Relaxed structures from a DFT study of a free-standing (101) film of 4 cation layers cut from anatase (I41/amd) TiO2; 2×1 cell, with 1 NH3 taken up on each face per 39 Å² cell

They can include metastable forms, forms that only their symmetry keeps from distorting, and reference structures, such as a clean host or a free molecule. Many lattices were held, and may come from another functional. Learned potentials proposed many of the starting structures, and made any amorphous part.

A film (6 H, 2 N, 32 O and 16 Ti atoms), relaxed in r2SCAN+rVV10:
56
Lattice="7.5494 0 0 1.8873 5.1251 0 0 0 30.8" pbc="T T F"
H 5.128 0.121 7.008
H 6.543 0.888 7.384
N 5.609 0.668 7.714
H 5.112 1.55 7.839
O 3.843 3.103 9.03
O 7.515 3.082 8.959
O 3.762 0.107 9.705
O 7.583 0.097 9.654
Ti 7.567 4.746 9.744
Ti 3.778 4.712 9.911
O 1.895 1.568 10.409
Ti 7.556 1.97 10.44
O 5.676 1.535 10.462
Ti 3.786 1.926 10.492
O 7.575 3.779 11.328
O 3.757 3.78 11.411
O 7.579 1.55 12.452
O 3.765 1.552 12.483
Ti 7.563 3.33 13.264
Ti 3.776 3.311 13.351
O 1.893 3.712 13.401
O 5.67 3.716 13.378
O 5.67 0.088 13.912
O 1.895 0.076 13.96
Ti 3.785 0.446 14.038
Ti 7.555 0.482 14.002
O 7.541 2.265 14.832
O 3.798 2.25 14.867
O 3.794 0.052 15.986
O 7.542 0.069 15.954
Ti 3.781 1.838 16.816
Ti 7.554 1.869 16.786
O 1.894 2.242 16.86
O 5.667 2.229 16.909
O 3.782 3.729 17.424
O 7.554 3.728 17.438
Ti 1.899 4.135 17.472
Ti 5.663 4.109 17.554
O 7.576 0.767 18.34
O 3.76 0.766 18.366
O 1.902 3.661 19.41
O 5.654 3.663 19.49
Ti 7.546 0.382 20.346
Ti 3.78 0.352 20.366
O 1.895 0.743 20.412
O 5.666 0.783 20.361
Ti 1.899 2.723 20.906
O 3.759 2.222 21.147
O 7.576 2.203 21.134
Ti 5.664 2.698 21.076
O 1.852 4.326 21.791
O 5.728 4.367 21.859
H 5.182 0.763 22.988
N 5.623 1.675 23.114
H 6.556 1.519 23.48
H 5.086 2.203 23.792

A film (6 H, 2 N, 32 O and 16 Ti atoms), relaxed in r2SCAN+rVV10:
56
Lattice="7.5494 0 0 1.8873 5.1251 0 0 0 30.8" pbc="T T F"
H 5.124 0.113 7.003
H 6.538 0.88 7.38
N 5.604 0.66 7.709
H 5.106 1.542 7.833
O 3.834 3.096 9.025
O 7.509 3.075 8.955
O 3.755 0.1 9.699
O 7.575 0.089 9.65
Ti 7.56 4.739 9.739
Ti 3.771 4.704 9.906
O 1.887 1.56 10.405
Ti 7.548 1.962 10.435
O 5.669 1.528 10.456
Ti 3.778 1.918 10.487
O 7.567 3.771 11.323
O 3.751 3.772 11.406
O 7.572 1.541 12.447
O 3.757 1.543 12.478
Ti 3.769 3.301 13.347
Ti 7.555 3.322 13.258
O 1.886 3.703 13.395
O 5.663 3.706 13.375
O 5.662 0.08 13.906
O 1.887 0.067 13.956
Ti 3.777 0.437 14.035
Ti 7.548 0.472 13.995
O 7.533 2.256 14.827
O 3.789 2.24 14.863
O 7.532 0.059 15.947
O 3.789 0.043 15.983
Ti 3.774 1.827 16.815
Ti 7.544 1.862 16.776
O 1.885 2.233 16.854
O 5.659 2.22 16.905
O 3.774 3.722 17.415
O 7.546 3.718 17.435
Ti 1.89 4.123 17.463
Ti 5.654 4.103 17.553
O 7.565 0.756 18.332
O 3.749 0.758 18.363
O 1.909 3.652 19.404
O 5.643 3.653 19.487
Ti 7.544 0.38 20.323
Ti 3.774 0.337 20.376
O 1.885 0.738 20.406
O 5.654 0.772 20.354
Ti 1.89 2.72 20.903
O 7.567 2.199 21.111
Ti 5.65 2.685 21.07
O 3.747 2.21 21.159
O 1.825 4.328 21.784
O 5.702 4.349 21.856
H 6.188 0.749 22.976
N 5.718 1.646 23.103
H 4.784 1.455 23.449
H 6.225 2.183 23.797
